Relaxed structures: Im-3m Fe(111) on P-3m1 TiSe2(0001)

3 cells of Fe(111) on 4 of TiSe2(0001), with [11-2] along [11-20]; the film is strained by +1.4% and +1.4% in the plane and −1.6% along its normal. The learned potential PET-MAD placed the film on the substrate, for up to three pairs of terminations. DFT then relaxed up to 6 Å on each side of the interface, with the rest of the substrate held and the rest of the film rigid, and the same atoms of each slab alone.

The interface (Fe42Se16Ti8), relaxed in r2SCAN+rVV10:
66
Lattice="7.0923 0 0 -3.5461 6.1421 0 0 0 34.56" pbc="T T F"
Se 1.771 1.024 6.638
Se 5.317 1.024 6.638
Se -0.002 4.095 6.638
Se 3.544 4.095 6.638
Ti 1.765 3.06 8.156
Ti 5.311 3.06 8.156
Ti -0.008 6.131 8.156
Ti 3.538 6.131 8.156
Se -0.003 2.05 9.677
Se 3.543 2.05 9.677
Se -1.776 5.121 9.677
Se 1.77 5.121 9.677
Se 0.03 4.089 12.602
Se 1.733 1.03 12.662
Se 5.295 1.075 12.722
Se 3.54 4.162 12.672
Ti 1.788 3.102 14.1
Ti -0.082 6.052 14.122
Ti 7.029 0.065 14.173
Ti -1.708 3.238 14.175
Se 3.587 2.027 15.496
Se -0.048 2.123 15.825
Se 1.758 5.08 15.812
Se -1.834 5.26 15.844
Fe 6.951 0.12 17.364
Fe -0.152 4.241 17.382
Fe 3.346 2.238 17.738
Fe 2.175 0.102 18.224
Fe 5.797 2.2 18.185
Fe 2.149 4.329 18.232
Fe 4.536 0.218 18.972
Fe 1.052 2.204 18.962
Fe 4.522 4.217 18.964
Fe 6.922 0.167 19.793
Fe -0.177 4.258 19.797
Fe 3.364 2.218 19.972
Fe 5.755 2.214 20.643
Fe 2.177 0.148 20.653
Fe 2.175 4.284 20.655
Fe 4.551 0.168 21.473
Fe 1.002 2.216 21.471
Fe 4.552 4.262 21.47
Fe 6.913 0.168 22.272
Fe 3.368 2.216 22.328
Fe -0.179 4.262 22.271
Fe 2.184 0.166 23.097
Fe 5.73 2.213 23.097
Fe 2.184 4.261 23.097
Fe 4.548 0.166 23.909
Fe 1.002 2.213 23.909
Fe 4.548 4.261 23.909
Fe 6.912 0.166 24.72
Fe 3.366 2.213 24.72
Fe -0.18 4.261 24.72
Fe 2.184 0.166 25.531
Fe 5.73 2.213 25.531
Fe 2.184 4.261 25.531
Fe 4.548 0.166 26.342
Fe 1.002 2.213 26.342
Fe 4.548 4.261 26.342
Fe 6.912 0.166 27.154
Fe 3.366 2.213 27.154
Fe -0.18 4.261 27.154
Fe 2.184 0.166 27.965
Fe 5.73 2.213 27.965
Fe 2.184 4.261 27.965

The strained slab of Im-3m Fe(111) alone (Fe42), relaxed in r2SCAN+rVV10:
42
Lattice="7.0923 0 0 -3.5461 6.1421 0 0 0 24" pbc="T T F"
Fe 6.926 0.181 6.803
Fe 3.379 2.228 6.803
Fe -0.167 4.275 6.804
Fe 2.19 0.182 7.58
Fe 5.736 2.23 7.58
Fe 2.19 4.277 7.58
Fe 4.554 0.183 8.226
Fe 1.008 2.231 8.226
Fe 4.554 4.278 8.226
Fe 6.918 0.183 9.135
Fe 3.371 2.23 9.135
Fe -0.175 4.277 9.135
Fe 2.187 0.182 9.969
Fe 5.733 2.229 9.969
Fe 2.187 4.277 9.969
Fe 4.553 0.181 10.764
Fe 1.007 2.228 10.764
Fe 4.553 4.276 10.764
Fe 6.917 0.18 11.594
Fe 3.37 2.228 11.594
Fe -0.176 4.275 11.594
Fe 2.187 0.178 12.406
Fe 5.733 2.226 12.406
Fe 2.187 4.273 12.406
Fe 4.551 0.178 13.217
Fe 1.005 2.226 13.217
Fe 4.551 4.273 13.217
Fe 6.915 0.178 14.028
Fe 3.369 2.226 14.028
Fe -0.177 4.273 14.028
Fe 2.187 0.178 14.84
Fe 5.733 2.226 14.84
Fe 2.187 4.273 14.84
Fe 4.551 0.178 15.651
Fe 1.005 2.226 15.651
Fe 4.551 4.273 15.651
Fe 6.915 0.178 16.462
Fe 3.369 2.226 16.462
Fe -0.177 4.273 16.462
Fe 2.187 0.178 17.273
Fe 5.733 2.226 17.273
Fe 2.187 4.273 17.273
